Relaxed point defects in W2C (P-31m)

Each is one defect in a periodic cell, named by the atoms that it adds and removes. Nearby atoms may have rearranged, and its site needn't be the most stable one. Unless it was free, the lattice is the bulk crystal's, which may come from another functional.

Pt in place of one W atom (C24PtW47), relaxed in r2SCAN:
72
Lattice="0 0 9.488 5.2264 9.0524 0 -10.4528 0 0" pbc="T T T"
C -5.223 0 0.069
C -0.011 0 0.068
Pt -8.486 0 0.852
W -0.939 1.549 1.117
W 4.287 7.503 1.117
W -3.492 0 1.189
W -6.128 1.538 1.185
W -8.696 3.022 1.196
W -3.476 3.044 1.189
W -6.132 4.532 1.191
W -0.906 4.521 1.191
W -3.47 6.031 1.196
W 1.75 6.008 1.189
W -0.901 7.514 1.185
C -7.857 1.527 2.398
C -2.616 1.503 2.389
C -5.228 3.023 2.377
C -0.01 2.969 2.359
C -0.002 6.03 2.377
C -5.236 6.084 2.359
C -2.631 7.526 2.398
C 2.611 7.55 2.389
W -4.334 4.544 3.548
W 0.893 4.509 3.548
W -6.978 0 3.556
W -1.735 0 3.589
W -4.372 1.494 3.568
W -9.512 1.574 3.643
W -6.946 3.044 3.597
W -1.75 3.011 3.567
W -1.719 6.009 3.597
W 3.476 6.041 3.567
W -4.286 7.478 3.643
W 0.855 7.559 3.568
C -10.425 0 4.707
C -5.241 0 4.744
C -2.621 4.517 4.752
C 2.605 4.536 4.752
W -3.482 0 5.908
W -6.086 1.511 5.922
W -0.862 1.499 5.926
W -8.699 3.028 5.925
W -3.491 3.017 5.909
W -6.099 4.533 5.921
W -0.873 4.519 5.921
W -3.473 6.024 5.925
W 1.735 6.036 5.909
W -0.86 7.542 5.922
W -6.088 7.553 5.926
W -8.756 0 5.972
C -7.849 1.509 7.14
C -2.625 1.513 7.099
C -5.231 3.018 7.118
C -0.007 3.024 7.125
C -5.234 6.028 7.125
C -0.005 6.035 7.118
C -2.622 7.544 7.14
C 2.602 7.539 7.099
W -6.782 0 8.192
W -1.771 0 8.286
W -4.36 1.504 8.323
W 0.804 1.478 8.304
W -6.979 3.006 8.323
W -1.744 3.007 8.326
W -4.368 4.512 8.312
W 0.859 4.54 8.312
W -1.753 6.046 8.323
W 3.483 6.045 8.326
W 0.866 7.548 8.323
W -4.422 7.574 8.304
C -2.615 4.528 9.467
C 2.611 4.524 9.467

Pt in place of one C atom (C23PtW48), relaxed in r2SCAN:
72
Lattice="0 0 9.488 5.2264 9.0524 0 -10.4528 0 0" pbc="T T T"
W -1.152 1.371 0.965
W -8.451 2.843 0.965
W -0.85 4.839 0.965
W -6.037 1.505 1.172
W -3.51 3.005 1.157
W -6.101 4.541 1.165
W -3.495 6.025 1.165
W 1.744 6.064 1.157
W -6.083 7.539 1.165
W -0.898 7.598 1.172
W -3.461 9.036 1.157
W 1.708 9.002 1.172
C -7.76 1.463 2.372
C -2.693 1.463 2.372
C -5.226 3.044 2.372
Pt 0 3.017 2.372
C -5.226 6.035 2.372
C 0 6.127 2.372
C -2.636 7.53 2.372
C 2.636 7.53 2.372
W -4.416 1.505 3.572
W -6.942 3.005 3.587
W -4.352 4.541 3.579
W -6.958 6.025 3.579
W -1.744 6.064 3.587
W -4.37 7.539 3.579
W 0.898 7.598 3.572
W -1.708 9.002 3.572
W 3.461 9.036 3.587
W -9.301 1.371 3.779
W -2.002 2.843 3.779
W 0.85 4.839 3.779
C -5.226 0 4.769
C -7.824 4.511 4.762
C -2.607 4.547 4.762
C 5.205 9.047 4.762
W -6.077 1.514 5.918
W -0.902 1.519 5.91
W -8.704 2.986 5.91
W -6.104 4.536 5.928
W -0.847 4.548 5.91
W -3.489 6.025 5.928
W -6.086 7.545 5.928
W -0.886 7.559 5.918
W 1.736 9.032 5.918
W -3.487 3.043 5.978
W 1.765 6.024 5.978
W -3.505 9.038 5.978
C -7.814 1.494 7.116
C -2.639 1.494 7.116
C -5.226 3.02 7.116
C 0 3.017 7.116
C -5.226 6.035 7.116
C 0 6.064 7.116
C -2.615 7.542 7.116
C 2.615 7.542 7.116
W -9.551 1.519 8.322
W -4.376 1.514 8.314
W -6.966 3.043 8.254
W -1.749 2.986 8.322
W -4.349 4.536 8.304
W 0.847 4.548 8.322
W -6.964 6.025 8.304
W -1.765 6.024 8.254
W -4.367 7.545 8.304
W 0.886 7.559 8.314
W -1.736 9.032 8.314
W 3.505 9.038 8.254
C -5.226 0 9.463
C -2.629 4.511 9.469
C 2.607 4.547 9.469
C -5.205 9.047 9.469
